Relaxed surfaces of Au2GaAsGe3 (Pmma)

Miller indices refer to the conventional cell with roughly a = 4.0 Å, b = 4.0 Å, c = 37.6 Å. A slab's termination, or an adsorbate's site, needn't be the most stable one. Unless it was free, the lattice is the bulk crystal's, which may come from another functional.

A (001) slab (8 As, 16 Au, 8 Ga and 24 Ge atoms), relaxed in RPBE with the first 48 atoms held:
56
Lattice="5.8127 0 0 0.0523 5.8124 0 0 0 52.5729" pbc="T T F"
Ga 2.186 0.727 10.108
Ga 5.119 3.633 10.108
As 3.653 2.18 11.606
As 0.772 5.086 11.606
Ge 5.093 0.727 13.114
Ge 2.212 3.633 13.114
Ge 0.746 2.18 14.561
Ge 3.679 5.086 14.561
Ge 2.186 0.727 16.025
Ge 5.119 3.633 16.025
Ge 3.653 2.18 17.478
Ge 0.772 5.086 17.478
Ge 5.093 0.727 18.944
Ge 2.212 3.633 18.944
Ge 0.746 2.18 20.393
Ge 3.679 5.086 20.393
Ge 2.186 0.727 21.858
Ge 5.119 3.633 21.858
Ge 3.653 2.18 23.308
Ge 0.772 5.086 23.308
Ge 5.093 0.727 24.773
Ge 2.212 3.633 24.773
Ge 0.746 2.18 26.226
Ge 3.679 5.086 26.226
Ge 2.186 0.727 27.69
Ge 5.119 3.633 27.69
Ge 3.653 2.18 29.138
Ge 0.772 5.086 29.138
As 5.093 0.727 30.646
As 2.212 3.633 30.646
Ga 0.746 2.18 32.143
Ga 3.679 5.086 32.143
As 2.186 0.727 33.577
As 5.119 3.633 33.577
Ga 3.653 2.18 35.142
Ga 0.772 5.086 35.142
Au 5.093 0.727 36.762
Au 2.212 3.633 36.762
Au 2.186 0.727 37.125
Au 5.119 3.633 37.125
Au 0.746 2.18 39.236
Au 3.653 2.18 39.203
Au 0.772 5.086 39.203
Au 3.679 5.086 39.236
Au 2.186 0.727 41.368
Au 5.093 0.727 41.402
Au 2.212 3.633 41.402
Au 5.119 3.633 41.368
Ga 5.093 0.727 8.468
As 0.959 2.391 8.586
As 3.466 4.875 8.586
Au 3.692 2.14 43.62
Au 0.721 2.155 43.595
Au 0.733 5.126 43.62
Au 3.704 5.111 43.595
Ga 2.212 3.633 45.253

A (001) slab with OH added as an adsorbate (8 As, 16 Au, 8 Ga, 24 Ge, 1 H and 1 O atoms), relaxed in RPBE with the first 51 atoms held:
58
Lattice="5.8127 0 0 0.0523 5.8124 0 0 0 52.5729" pbc="T T F"
Ga 2.212 3.633 6.069
Au 3.692 2.14 7.703
Au 0.721 2.155 7.728
Au 0.733 5.126 7.703
Au 3.704 5.111 7.728
Au 5.093 0.727 9.921
Au 2.212 3.633 9.921
Au 2.186 0.727 9.955
Au 5.119 3.633 9.955
Au 0.746 2.18 12.087
Au 3.653 2.18 12.12
Au 0.772 5.086 12.12
Au 3.679 5.086 12.087
Au 2.186 0.727 14.197
Au 5.119 3.633 14.197
Au 5.093 0.727 14.561
Au 2.212 3.633 14.561
Ga 3.653 2.18 16.181
Ga 0.772 5.086 16.181
As 2.186 0.727 17.746
As 5.119 3.633 17.746
Ga 0.746 2.18 19.179
Ga 3.679 5.086 19.179
As 5.093 0.727 20.677
As 2.212 3.633 20.677
Ge 3.653 2.18 22.185
Ge 0.772 5.086 22.185
Ge 2.186 0.727 23.633
Ge 5.119 3.633 23.633
Ge 0.746 2.18 25.096
Ge 3.679 5.086 25.096
Ge 5.093 0.727 26.549
Ge 2.212 3.633 26.549
Ge 3.653 2.18 28.015
Ge 0.772 5.086 28.015
Ge 2.186 0.727 29.465
Ge 5.119 3.633 29.465
Ge 0.746 2.18 30.93
Ge 3.679 5.086 30.93
Ge 5.093 0.727 32.379
Ge 2.212 3.633 32.379
Ge 3.653 2.18 33.845
Ge 0.772 5.086 33.845
Ge 2.186 0.727 35.298
Ge 5.119 3.633 35.298
Ge 0.746 2.18 36.761
Ge 3.679 5.086 36.761
Ge 5.093 0.727 38.209
Ge 2.212 3.633 38.209
As 3.653 2.18 39.717
As 0.772 5.086 39.717
Ga 2.189 0.729 41.247
Ga 5.12 3.626 41.246
As 0.912 2.343 42.665
As 3.519 4.926 42.661
Ga 5.154 0.675 43.588
O 5.394 0.602 45.394
H 4.855 5.771 45.821

A (001) slab (8 As, 16 Au, 8 Ga and 24 Ge atoms), relaxed in RPBE with the first 51 atoms held:
56
Lattice="5.8127 0 0 0.0523 5.8124 0 0 0 52.5729" pbc="T T F"
Ga 2.212 3.633 6.069
Au 3.692 2.14 7.703
Au 0.721 2.155 7.728
Au 0.733 5.126 7.703
Au 3.704 5.111 7.728
Au 5.093 0.727 9.921
Au 2.212 3.633 9.921
Au 2.186 0.727 9.955
Au 5.119 3.633 9.955
Au 0.746 2.18 12.087
Au 3.653 2.18 12.12
Au 0.772 5.086 12.12
Au 3.679 5.086 12.087
Au 2.186 0.727 14.197
Au 5.119 3.633 14.197
Au 5.093 0.727 14.561
Au 2.212 3.633 14.561
Ga 3.653 2.18 16.181
Ga 0.772 5.086 16.181
As 2.186 0.727 17.746
As 5.119 3.633 17.746
Ga 0.746 2.18 19.179
Ga 3.679 5.086 19.179
As 5.093 0.727 20.677
As 2.212 3.633 20.677
Ge 3.653 2.18 22.185
Ge 0.772 5.086 22.185
Ge 2.186 0.727 23.633
Ge 5.119 3.633 23.633
Ge 0.746 2.18 25.096
Ge 3.679 5.086 25.096
Ge 5.093 0.727 26.549
Ge 2.212 3.633 26.549
Ge 3.653 2.18 28.015
Ge 0.772 5.086 28.015
Ge 2.186 0.727 29.465
Ge 5.119 3.633 29.465
Ge 0.746 2.18 30.93
Ge 3.679 5.086 30.93
Ge 5.093 0.727 32.379
Ge 2.212 3.633 32.379
Ge 3.653 2.18 33.845
Ge 0.772 5.086 33.845
Ge 2.186 0.727 35.298
Ge 5.119 3.633 35.298
Ge 0.746 2.18 36.761
Ge 3.679 5.086 36.761
Ge 5.093 0.727 38.209
Ge 2.212 3.633 38.209
As 3.653 2.18 39.717
As 0.772 5.086 39.717
Ga 2.177 0.724 41.236
Ga 5.125 3.638 41.236
As 0.975 2.388 42.739
As 3.472 4.862 42.733
Ga 4.89 0.933 42.901
